Relaxed structures from a DFT study of C2H6 adsorbed on bare GaN(10-10)

They can include metastable forms and reference structures, such as a clean host or a free molecule. Learned potentials proposed many of the starting structures, and made any amorphous part.

A slab (C2Ga48H6N48), relaxed in r2SCAN+rVV10 with the first 48 atoms held:
104
Lattice="10.8451 0 0 -4.9375 9.0948 0 0 0 30" pbc="T T F"
N 8.517 0.959 5
N 0.464 2.475 5
N 3.256 3.991 5
N 6.048 5.507 5
N -2.005 7.022 5
N 0.787 8.538 5
Ga 1.319 0.9 5.248
Ga 4.111 2.416 5.248
Ga 6.903 3.932 5.249
Ga -1.15 5.448 5.248
Ga 1.642 6.963 5.248
Ga 4.434 8.479 5.248
Ga 6.825 0.746 5.797
Ga -1.228 2.262 5.797
Ga 1.564 3.777 5.797
Ga 4.356 5.293 5.797
Ga -3.697 6.809 5.797
Ga -0.904 8.325 5.797
N 3.105 0.939 5.881
N 5.897 2.455 5.882
N -2.155 3.97 5.882
N 0.637 5.486 5.881
N 3.429 7.002 5.881
N -4.624 8.518 5.881
N 7.118 0.207 7.729
N -0.935 1.723 7.729
N 1.857 3.238 7.729
N 4.649 4.754 7.729
N -3.404 6.27 7.729
N -0.612 7.786 7.729
Ga -0.011 0.02 7.779
Ga 2.781 1.536 7.779
Ga 5.574 3.052 7.779
Ga -2.48 4.567 7.779
Ga 0.313 6.083 7.779
Ga 3.105 7.599 7.779
N 1.699 0.199 8.649
Ga 8.215 1.515 8.622
N 4.491 1.715 8.649
Ga 0.163 3.03 8.622
N 7.283 3.232 8.65
Ga 2.955 4.546 8.622
N -0.769 4.747 8.649
Ga 5.747 6.062 8.622
N 2.023 6.262 8.649
Ga -2.306 7.577 8.622
N 4.815 7.778 8.649
Ga 0.486 9.093 8.622
Ga 1.397 0.756 10.508
N 8.517 0.956 10.481
Ga 4.189 2.272 10.508
N 0.465 2.472 10.48
Ga 6.98 3.79 10.508
N 3.258 3.988 10.48
Ga -1.072 5.305 10.507
N 6.05 5.506 10.481
Ga 1.72 6.822 10.508
N -2.004 7.019 10.478
Ga 4.513 8.336 10.509
N 0.787 8.536 10.48
Ga 6.805 0.778 11.348
Ga -1.246 2.294 11.346
Ga 1.547 3.81 11.345
Ga 4.339 5.327 11.346
N 3.091 0.965 11.399
N 5.884 2.481 11.4
N -2.169 3.996 11.4
N 0.624 5.512 11.399
Ga -3.711 6.843 11.352
N 3.414 7.028 11.403
Ga -0.925 8.356 11.352
N -4.638 8.544 11.402
N 7.129 0.181 13.248
N 9.923 1.697 13.243
N 1.871 3.214 13.241
N 4.662 4.731 13.243
N -3.389 6.248 13.244
N -0.603 7.762 13.237
Ga 2.797 1.503 13.33
Ga 5.587 3.022 13.332
Ga 8.38 4.539 13.328
Ga 0.328 6.057 13.325
Ga 3.122 7.57 13.337
Ga -4.925 9.086 13.335
Ga 5.34 0.14 13.878
Ga 8.135 1.661 13.872
Ga 0.084 3.175 13.866
Ga 2.874 4.693 13.87
Ga 5.669 6.208 13.87
Ga -2.382 7.718 13.913
N 1.699 0.207 14.142
N 4.489 1.72 14.13
N 7.281 3.236 14.132
N -0.769 4.748 14.127
N 2.018 6.267 14.137
N 4.816 7.782 14.134
H -1.695 6.514 15.681
H -0.68 8.939 16.195
H 0.398 7.528 16.423
C -1.717 7.077 16.631
H -2.666 7.605 16.742
C -0.523 8.013 16.761
H -1.687 6.277 17.373
H -0.374 8.319 17.798

A slab (C2Ga48H6N48), relaxed in r2SCAN+rVV10 with the first 48 atoms held:
104
Lattice="10.8451 0 0 -4.9375 9.0948 0 0 0 30" pbc="T T F"
N 8.517 0.959 5
N 0.464 2.475 5
N 3.256 3.991 5
N 6.048 5.507 5
N -2.005 7.022 5
N 0.787 8.538 5
Ga 1.319 0.9 5.248
Ga 4.111 2.416 5.248
Ga 6.903 3.932 5.249
Ga -1.15 5.448 5.248
Ga 1.642 6.963 5.248
Ga 4.434 8.479 5.248
Ga 6.825 0.746 5.797
Ga -1.228 2.262 5.797
Ga 1.564 3.777 5.797
Ga 4.356 5.293 5.797
Ga -3.697 6.809 5.797
Ga -0.904 8.325 5.797
N 3.105 0.939 5.881
N 5.897 2.455 5.882
N -2.155 3.97 5.882
N 0.637 5.486 5.881
N 3.429 7.002 5.881
N -4.624 8.518 5.881
N 7.118 0.207 7.729
N -0.935 1.723 7.729
N 1.857 3.238 7.729
N 4.649 4.754 7.729
N -3.404 6.27 7.729
N -0.612 7.786 7.729
Ga -0.011 0.02 7.779
Ga 2.781 1.536 7.779
Ga 5.574 3.052 7.779
Ga -2.48 4.567 7.779
Ga 0.313 6.083 7.779
Ga 3.105 7.599 7.779
N 1.699 0.199 8.649
Ga 8.215 1.515 8.622
N 4.491 1.715 8.649
Ga 0.163 3.03 8.622
N 7.283 3.232 8.65
Ga 2.955 4.546 8.622
N -0.769 4.747 8.649
Ga 5.747 6.062 8.622
N 2.023 6.262 8.649
Ga -2.306 7.577 8.622
N 4.815 7.778 8.649
Ga 0.486 9.093 8.622
Ga 1.397 0.756 10.508
N 8.518 0.956 10.479
Ga 4.188 2.271 10.51
N 0.466 2.472 10.48
Ga 6.979 3.79 10.508
N 3.259 3.988 10.481
Ga -1.073 5.305 10.507
N 6.05 5.505 10.48
Ga 1.72 6.821 10.508
N -2.003 7.02 10.478
Ga 4.513 8.335 10.508
N 0.786 8.535 10.481
Ga 6.806 0.778 11.346
Ga -1.246 2.293 11.345
Ga 1.548 3.81 11.346
Ga 4.34 5.327 11.348
N 3.091 0.964 11.402
N 5.883 2.481 11.403
N -2.17 3.995 11.399
N 0.623 5.511 11.4
Ga -3.712 6.843 11.351
N 3.414 7.027 11.4
Ga -0.925 8.355 11.352
N -4.638 8.544 11.399
N 7.13 0.183 13.243
N -0.922 1.697 13.241
N 1.872 3.213 13.243
N 4.664 4.73 13.248
N -3.389 6.249 13.236
N -0.603 7.761 13.245
Ga 2.793 1.5 13.336
Ga 5.588 3.021 13.336
Ga 8.379 4.54 13.325
Ga 0.329 6.055 13.328
Ga 3.122 7.57 13.332
Ga -4.929 9.083 13.33
Ga 5.342 0.143 13.87
Ga 8.136 1.661 13.869
Ga 0.084 3.174 13.866
Ga 2.875 4.693 13.872
Ga 5.674 6.208 13.879
Ga -2.384 7.717 13.912
N 1.693 0.204 14.143
N 4.488 1.716 14.134
N 7.283 3.236 14.137
N -0.771 4.747 14.127
N 2.02 6.266 14.132
N 4.811 7.783 14.13
H -1.771 6.477 15.691
H 6.473 6.873 16.189
H 7.105 5.207 16.373
C -2.249 6.764 16.644
C 7.171 6.235 16.742
H -2.203 7.846 16.784
H -1.593 6.298 17.383
H 6.82 6.239 17.775

A slab (C2Ga48H6N48), relaxed in r2SCAN+rVV10 with the first 48 atoms held:
104
Lattice="10.8451 0 0 -4.9375 9.0948 0 0 0 30" pbc="T T F"
N 8.517 0.959 5
N 0.464 2.475 5
N 3.256 3.991 5
N 6.048 5.507 5
N -2.005 7.022 5
N 0.787 8.538 5
Ga 1.319 0.9 5.248
Ga 4.111 2.416 5.248
Ga 6.903 3.932 5.249
Ga -1.15 5.448 5.248
Ga 1.642 6.963 5.248
Ga 4.434 8.479 5.248
Ga 6.825 0.746 5.797
Ga -1.228 2.262 5.797
Ga 1.564 3.777 5.797
Ga 4.356 5.293 5.797
Ga -3.697 6.809 5.797
Ga -0.904 8.325 5.797
N 3.105 0.939 5.881
N 5.897 2.455 5.882
N -2.155 3.97 5.882
N 0.637 5.486 5.881
N 3.429 7.002 5.881
N -4.624 8.518 5.881
N 7.118 0.207 7.729
N -0.935 1.723 7.729
N 1.857 3.238 7.729
N 4.649 4.754 7.729
N -3.404 6.27 7.729
N -0.612 7.786 7.729
Ga -0.011 0.02 7.779
Ga 2.781 1.536 7.779
Ga 5.574 3.052 7.779
Ga -2.48 4.567 7.779
Ga 0.313 6.083 7.779
Ga 3.105 7.599 7.779
N 1.699 0.199 8.649
Ga 8.215 1.515 8.622
N 4.491 1.715 8.649
Ga 0.163 3.03 8.622
N 7.283 3.232 8.65
Ga 2.955 4.546 8.622
N -0.769 4.747 8.649
Ga 5.747 6.062 8.622
N 2.023 6.262 8.649
Ga -2.306 7.577 8.622
N 4.815 7.778 8.649
Ga 0.486 9.093 8.622
Ga 1.397 0.756 10.508
N 8.518 0.956 10.48
Ga 4.188 2.273 10.507
N 0.466 2.473 10.48
Ga 6.98 3.79 10.508
N 3.258 3.99 10.481
Ga -1.072 5.306 10.508
N 6.049 5.504 10.478
Ga 1.721 6.819 10.51
N -2.005 7.02 10.48
Ga 4.512 8.335 10.508
N 0.788 8.535 10.481
Ga 6.807 0.778 11.346
Ga -1.245 2.294 11.345
Ga 1.547 3.811 11.346
Ga -0.924 8.357 11.348
N 3.092 0.965 11.4
N 5.884 2.48 11.399
N -2.168 3.996 11.399
Ga 4.342 5.328 11.352
N 0.622 5.512 11.403
Ga 7.128 6.84 11.352
N 3.415 7.028 11.402
N -4.639 8.544 11.399
N 7.131 0.181 13.243
N -0.921 1.698 13.241
N 1.869 3.215 13.243
N 4.664 4.733 13.243
N 7.45 6.246 13.238
N -0.6 7.76 13.248
Ga 2.795 1.506 13.332
Ga 5.588 3.023 13.327
Ga -2.464 4.542 13.326
Ga 0.33 6.054 13.337
Ga 3.128 7.57 13.335
Ga 5.912 9.082 13.331
Ga 5.343 0.145 13.872
Ga 8.137 1.659 13.866
Ga 0.082 3.177 13.87
Ga 2.877 4.692 13.87
Ga 5.671 6.202 13.914
Ga -2.389 7.719 13.878
N 1.697 0.204 14.13
N 4.489 1.72 14.132
N 7.284 3.233 14.127
N -0.774 4.751 14.138
N 2.023 6.266 14.134
N 4.814 7.786 14.143
H 6.356 4.989 15.68
H -3.503 7.423 16.194
H -2.416 6.024 16.448
C 6.317 5.554 16.628
H 5.361 6.072 16.727
C -3.346 6.503 16.769
H 6.347 4.756 17.374
H -3.216 6.818 17.805

A slab (C2Ga48H6N48), relaxed in r2SCAN+rVV10 with the first 48 atoms held:
104
Lattice="10.8451 0 0 -4.9375 9.0948 0 0 0 30" pbc="T T F"
N 8.517 0.959 5
N 0.464 2.475 5
N 3.256 3.991 5
N 6.048 5.507 5
N -2.005 7.022 5
N 0.787 8.538 5
Ga 1.319 0.9 5.248
Ga 4.111 2.416 5.248
Ga 6.903 3.932 5.249
Ga -1.15 5.448 5.248
Ga 1.642 6.963 5.248
Ga 4.434 8.479 5.248
Ga 6.825 0.746 5.797
Ga -1.228 2.262 5.797
Ga 1.564 3.777 5.797
Ga 4.356 5.293 5.797
Ga -3.697 6.809 5.797
Ga -0.904 8.325 5.797
N 3.105 0.939 5.881
N 5.897 2.455 5.882
N -2.155 3.97 5.882
N 0.637 5.486 5.881
N 3.429 7.002 5.881
N -4.624 8.518 5.881
N 7.118 0.207 7.729
N -0.935 1.723 7.729
N 1.857 3.238 7.729
N 4.649 4.754 7.729
N -3.404 6.27 7.729
N -0.612 7.786 7.729
Ga -0.011 0.02 7.779
Ga 2.781 1.536 7.779
Ga 5.574 3.052 7.779
Ga -2.48 4.567 7.779
Ga 0.313 6.083 7.779
Ga 3.105 7.599 7.779
N 1.699 0.199 8.649
Ga 8.215 1.515 8.622
N 4.491 1.715 8.649
Ga 0.163 3.03 8.622
N 7.283 3.232 8.65
Ga 2.955 4.546 8.622
N -0.769 4.747 8.649
Ga 5.747 6.062 8.622
N 2.023 6.262 8.649
Ga -2.306 7.577 8.622
N 4.815 7.778 8.649
Ga 0.486 9.093 8.622
Ga 1.397 0.756 10.508
N 8.518 0.956 10.48
Ga 4.188 2.274 10.507
N 0.466 2.472 10.48
Ga 6.98 3.79 10.508
N 3.258 3.99 10.481
Ga -1.072 5.306 10.508
N 6.049 5.504 10.478
Ga 1.721 6.819 10.51
N -2.005 7.02 10.48
Ga 4.512 8.335 10.508
N 0.788 8.535 10.481
Ga 6.807 0.778 11.346
Ga -1.245 2.294 11.345
Ga 1.547 3.811 11.346
Ga -0.924 8.357 11.348
N 3.092 0.965 11.4
N 5.884 2.48 11.399
N -2.168 3.996 11.399
Ga 4.342 5.327 11.352
N 0.622 5.512 11.403
Ga 7.128 6.84 11.352
N 3.415 7.028 11.402
N -4.639 8.544 11.399
N 7.13 0.181 13.243
N -0.921 1.698 13.241
N 1.869 3.215 13.243
N 4.664 4.733 13.243
N 7.449 6.246 13.238
N -0.6 7.76 13.247
Ga 2.795 1.506 13.332
Ga 5.587 3.023 13.327
Ga -2.464 4.542 13.326
Ga 0.33 6.054 13.337
Ga 3.128 7.57 13.335
Ga 5.911 9.082 13.331
Ga 5.343 0.146 13.871
Ga 8.137 1.659 13.866
Ga 0.082 3.178 13.87
Ga 2.877 4.692 13.87
Ga 5.671 6.202 13.914
Ga -2.39 7.719 13.877
N 1.697 0.204 14.13
N 4.489 1.72 14.132
N 7.283 3.233 14.127
N -0.774 4.751 14.137
N 2.023 6.266 14.134
N 4.814 7.786 14.143
H 6.341 4.987 15.68
H -3.531 7.425 16.198
H -2.443 6.032 16.47
C 6.29 5.554 16.627
H 5.331 6.069 16.715
C -3.378 6.508 16.778
H 6.314 4.758 17.375
H -3.262 6.827 17.815
